Relaxed surfaces of InGa7Sb8 (F-43m)

Miller indices refer to the conventional cell with roughly a = 12.5 Å. A slab's termination, or an adsorbate's site, needn't be the most stable one. Unless it was free, the lattice is the bulk crystal's, which may come from another functional.

A (110) slab (21 Ga, 3 In and 24 Sb atoms), relaxed in r2SCAN+rVV10 with the first 16 atoms held:
48
Lattice="8.62 0 0 0 12.1905 0 0 0 25.1885" pbc="T T F"
Sb 4.31 7.671 11.48
Sb 4.31 1.523 11.555
Sb 0 1.576 11.627
Ga 2.158 3.048 11.55
Ga 6.462 3.048 11.55
Sb 0 7.618 11.552
Ga 2.152 9.143 11.557
Ga 6.468 9.143 11.557
Ga 4.31 0 13.708
Sb 2.081 4.519 13.708
Sb 6.538 4.519 13.708
Ga 0 6.1 13.708
In 4.31 6.095 13.708
Sb 2.156 10.668 13.708
Sb 6.464 10.668 13.708
Ga 0 12.186 13.708
Sb 0 1.545 6.702
Sb 4.31 7.344 6.885
Sb 4.31 1.332 6.977
Sb 0 7.399 6.953
Ga 2.158 2.686 7.654
Ga 6.462 2.686 7.654
Ga 2.185 8.661 7.682
Ga 6.435 8.661 7.682
In 0 0.149 9.184
Ga 4.31 0.053 9.322
Ga 0 6.16 9.319
Ga 4.31 6.16 9.284
Sb 2.154 4.617 9.422
Sb 6.466 4.617 9.422
Sb 2.214 10.65 9.378
Sb 6.406 10.65 9.378
Sb 0 1.575 15.833
Sb 4.31 1.542 15.866
Ga 2.151 3.094 15.948
Ga 6.469 3.094 15.948
Sb 0 7.677 15.856
Sb 4.31 7.737 15.96
Ga 2.144 9.247 15.986
Ga 6.476 9.247 15.986
Ga 0 5.67 17.535
Ga 4.31 5.685 17.557
Ga 4.31 11.753 17.59
In 0 11.76 17.726
Sb 2.155 4.38 18.288
Sb 6.465 4.38 18.288
Sb 2.272 10.363 18.419
Sb 6.348 10.363 18.419

A (110) slab (21 Ga, 3 In and 24 Sb atoms), relaxed in r2SCAN+rVV10:
48
Lattice="8.62 0 0 0 12.1905 0 0 0 27.417" pbc="T T F"
Sb 0 1.57 6.688
Sb 4.31 1.34 6.981
Ga 2.158 2.626 7.633
Ga 6.461 2.626 7.633
Sb 2.25 10.449 8.981
Sb 6.37 10.449 8.981
In 0 12.097 9.074
Ga 4.31 12.067 9.282
Sb 2.161 4.639 9.359
Sb 6.459 4.639 9.359
Ga 0 5.987 9.887
Ga 4.31 6.014 9.881
Sb 0 1.53 11.435
Sb 4.31 1.52 11.435
Ga 2.122 9.482 11.394
Ga 6.498 9.482 11.394
Sb 4.31 7.972 11.534
Ga 2.146 3.03 11.569
Ga 6.474 3.03 11.569
Sb 0 7.873 11.639
Ga 0 0.164 13.708
Ga 4.31 0.158 13.708
Sb 2.081 4.574 13.708
Sb 6.539 4.574 13.708
Ga 0 6.179 13.708
In 4.31 6.21 13.708
Sb 2.151 10.819 13.708
Sb 6.469 10.819 13.708
Ga 2.146 3.03 15.848
Ga 6.474 3.03 15.848
Sb 0 7.873 15.778
Sb 4.31 7.972 15.883
Sb 0 1.53 15.982
Sb 4.31 1.52 15.982
Ga 2.122 9.482 16.023
Ga 6.498 9.482 16.023
Ga 0 5.987 17.53
Ga 4.31 6.014 17.536
Sb 2.161 4.639 18.058
Sb 6.459 4.639 18.058
Ga 4.31 12.067 18.135
In 0 12.097 18.343
Sb 2.25 10.449 18.436
Sb 6.37 10.449 18.436
Ga 2.158 2.626 19.784
Ga 6.461 2.626 19.784
Sb 4.31 1.34 20.436
Sb 0 1.57 20.729

A (210) slab (28 Ga, 4 In and 32 Sb atoms), relaxed in r2SCAN+rVV10 with the first 20 atoms held:
64
Lattice="12.1905 0 0 -6.0952 13.6294 0 0 0 25.2452" pbc="T T F"
Sb -1.576 10.199 11.19
Sb 7.671 3.338 11.283
Sb 1.523 3.409 11.26
Sb 4.572 10.222 11.261
Ga 0.004 1.363 11.942
Ga 6.091 1.363 11.942
Ga -3.048 8.176 11.945
Ga 3.048 8.18 11.938
Sb -1.523 6.133 12.622
Sb -4.572 12.947 12.623
Sb 1.576 13.018 12.6
Sb 4.519 6.156 12.693
Ga 3.048 4.085 13.303
Ga 9.143 4.093 13.306
In 0 10.903 13.304
Ga 6.095 10.903 13.304
Sb 10.615 2.021 13.916
Sb 4.572 2.045 13.987
Sb 1.576 8.789 14.009
Sb 7.618 8.86 13.986
Sb -2.043 9.516 7.219
Sb 4.024 9.454 7.286
Sb 4.469 4.731 7.978
Sb -1.412 4.826 8.205
In 1.405 0.703 8.311
Ga 3.308 7.104 8.309
Ga -2.678 7.188 8.326
Sb -4.183 11.337 8.292
Sb 1.91 11.321 8.306
Ga 7.496 0.583 8.548
Ga -0.071 9.659 9.094
Ga 6.023 9.681 9.111
Ga 3.192 2.766 9.271
Ga 9.469 2.827 9.417
Sb 10.895 0.605 9.728
Sb 4.781 0.633 9.753
Sb 1.326 7.517 9.939
Sb 7.475 7.577 9.888
In 5.894 5.322 10.368
Ga -0.117 5.371 10.494
Ga -3.015 12.287 10.533
Ga 3.095 12.27 10.534
Ga 0.068 6.771 14.691
Ga 6.146 6.814 14.704
Ga 2.888 0.101 14.791
Ga 9.019 0.077 14.771
Sb 4.385 11.551 15.326
Sb -1.8 11.593 15.432
Sb 1.829 4.897 15.536
Sb 7.848 4.852 15.497
Ga 6.317 2.684 15.891
In 0.181 2.647 16.037
Ga -3.157 9.399 16.147
Ga 3 9.391 16.136
Ga 4.488 4.844 16.733
Ga -1.683 4.944 16.766
Sb 4.956 7.707 16.944
Sb -1.136 7.763 16.896
Ga 6.423 11.846 16.917
Ga 0.313 11.947 16.887
Sb 7.694 0.662 17.029
Sb 1.67 0.505 17.152
Sb 7.065 9.514 18.007
Sb 0.994 9.607 17.951

A (210) slab (28 Ga, 4 In and 32 Sb atoms), relaxed in r2SCAN+rVV10 with the first 24 atoms held:
64
Lattice="12.1905 0 0 -6.0952 13.6294 0 0 0 25.3365" pbc="T T F"
Sb -1.576 10.199 11.212
Sb 7.671 3.338 11.305
Sb 1.523 3.409 11.282
Sb 4.572 10.222 11.283
Ga 0.004 1.363 11.964
Ga 6.091 1.363 11.964
Ga -3.048 8.176 11.967
Ga 3.048 8.18 11.96
Sb -1.523 6.133 12.644
Sb -4.572 12.947 12.645
Sb 1.576 13.018 12.622
Sb 4.519 6.156 12.715
Ga 3.048 4.085 13.325
Ga 9.143 4.093 13.328
In 0 10.903 13.326
Ga 6.095 10.903 13.326
Sb 10.615 2.021 13.938
Sb 4.572 2.045 14.009
Sb 1.576 8.789 14.031
Sb 7.618 8.86 14.008
Ga 3.048 0.002 14.686
Ga -0.004 6.815 14.689
Ga 6.1 6.815 14.689
Ga 3.048 13.627 14.693
Sb 0.962 2.885 7.205
Sb 4.136 9.478 7.325
Ga 8.158 5.656 7.633
In 0.568 0.287 8.135
Sb 4.694 4.815 8.099
Sb -4.235 11.463 8.237
Sb -1.337 4.364 8.294
Ga 3.516 7.148 8.314
Sb 1.937 11.406 8.278
Ga 7.212 0.658 8.675
Ga 2.972 2.998 9.088
Ga 9.078 2.5 9.197
Ga 6.115 9.738 9.156
Ga 0.445 9.717 9.615
Sb 7.785 7.653 9.716
Sb 4.603 0.823 9.771
Sb 1.451 7.334 9.931
Sb 10.667 0.566 9.967
Ga -3.049 12.334 10.449
Ga -0.176 5.27 10.532
In 6.083 5.529 10.462
Ga 3.036 12.186 10.588
Sb 1.432 4.665 15.378
Sb 7.609 4.767 15.402
Sb 4.428 11.427 15.35
Sb -1.593 11.611 15.575
Ga 6.573 2.379 15.666
Ga -2.596 9.202 15.708
Ga 2.951 9.266 16.27
In -0.208 2.49 16.378
Ga 6.272 12.735 16.532
Ga 3.179 6.074 16.601
Ga 9.662 5.095 17.048
Sb -1.157 7.482 17.049
Sb 5.04 7.684 17.03
Ga 0.657 11.83 16.973
Sb 1.979 0.727 17.091
Sb 7.998 0.688 17.054
Sb 1.161 9.568 18.132
Sb 10.025 2.883 18.317

A (110) slab (35 Ga, 5 In and 40 Sb atoms), relaxed in r2SCAN+rVV10 with the first 32 atoms held:
80
Lattice="8.62 0 0 0 12.1905 0 0 0 33.8084" pbc="T T F"
Ga 4.31 0 13.708
Sb 2.081 4.519 13.708
Sb 6.538 4.519 13.708
Ga 0 6.1 13.708
In 4.31 6.095 13.708
Sb 2.156 10.668 13.708
Sb 6.464 10.668 13.708
Ga 0 12.186 13.708
Sb 0 1.576 15.79
Sb 4.31 1.523 15.862
Ga 2.158 3.048 15.867
Ga 6.462 3.048 15.867
Sb 0 7.618 15.865
Sb 4.31 7.671 15.937
Ga 2.152 9.143 15.86
Ga 6.468 9.143 15.86
In 0 0 18.018
Ga 4.31 0.004 18.018
Sb 2.154 4.572 18.018
Sb 6.466 4.572 18.018
Ga 0 6.095 18.018
Ga 4.31 6.091 18.018
Sb 2.228 10.615 18.018
Sb 6.391 10.615 18.018
Sb 4.31 7.671 20.1
Sb 4.31 1.523 20.175
Sb 0 1.576 20.247
Ga 2.158 3.048 20.17
Ga 6.462 3.048 20.17
Sb 0 7.618 20.172
Ga 2.152 9.143 20.177
Ga 6.468 9.143 20.177
Sb 0 1.58 6.609
Sb 4.31 7.28 6.832
Sb 4.31 1.334 6.937
Sb 0 7.342 6.927
Ga 2.154 2.681 7.628
Ga 6.466 2.681 7.628
Ga 2.193 8.6 7.642
Ga 6.427 8.6 7.642
In 0 0.096 9.03
Ga 4.31 6.119 9.241
Ga 4.31 0.027 9.264
Ga 0 6.119 9.302
Sb 2.217 10.618 9.309
Sb 6.403 10.618 9.309
Sb 2.155 4.582 9.429
Sb 6.465 4.582 9.429
Sb 4.31 7.671 11.403
Sb 0 1.48 11.497
Sb 4.31 1.483 11.51
Sb 0 7.605 11.515
Ga 2.139 9.163 11.527
Ga 6.481 9.163 11.527
Ga 2.142 3.005 11.564
Ga 6.478 3.005 11.564
Ga 0 6.09 22.338
Ga 4.31 12.177 22.33
Sb 2.085 4.487 22.386
Sb 6.535 4.487 22.386
In 4.31 6.114 22.378
Sb 2.154 10.643 22.387
Sb 6.466 10.643 22.387
Ga 0 12.184 22.352
Sb 0 1.543 24.496
Sb 4.31 1.51 24.509
Sb 0 7.654 24.503
Ga 2.15 3.057 24.618
Ga 6.47 3.057 24.618
Sb 4.31 7.726 24.641
Ga 2.139 9.225 24.667
Ga 6.481 9.225 24.667
Ga 0 5.646 26.183
Ga 4.31 5.66 26.219
Ga 4.31 11.729 26.246
In 0 11.741 26.398
Sb 2.153 4.357 26.947
Sb 6.467 4.357 26.947
Sb 2.272 10.346 27.095
Sb 6.348 10.346 27.095
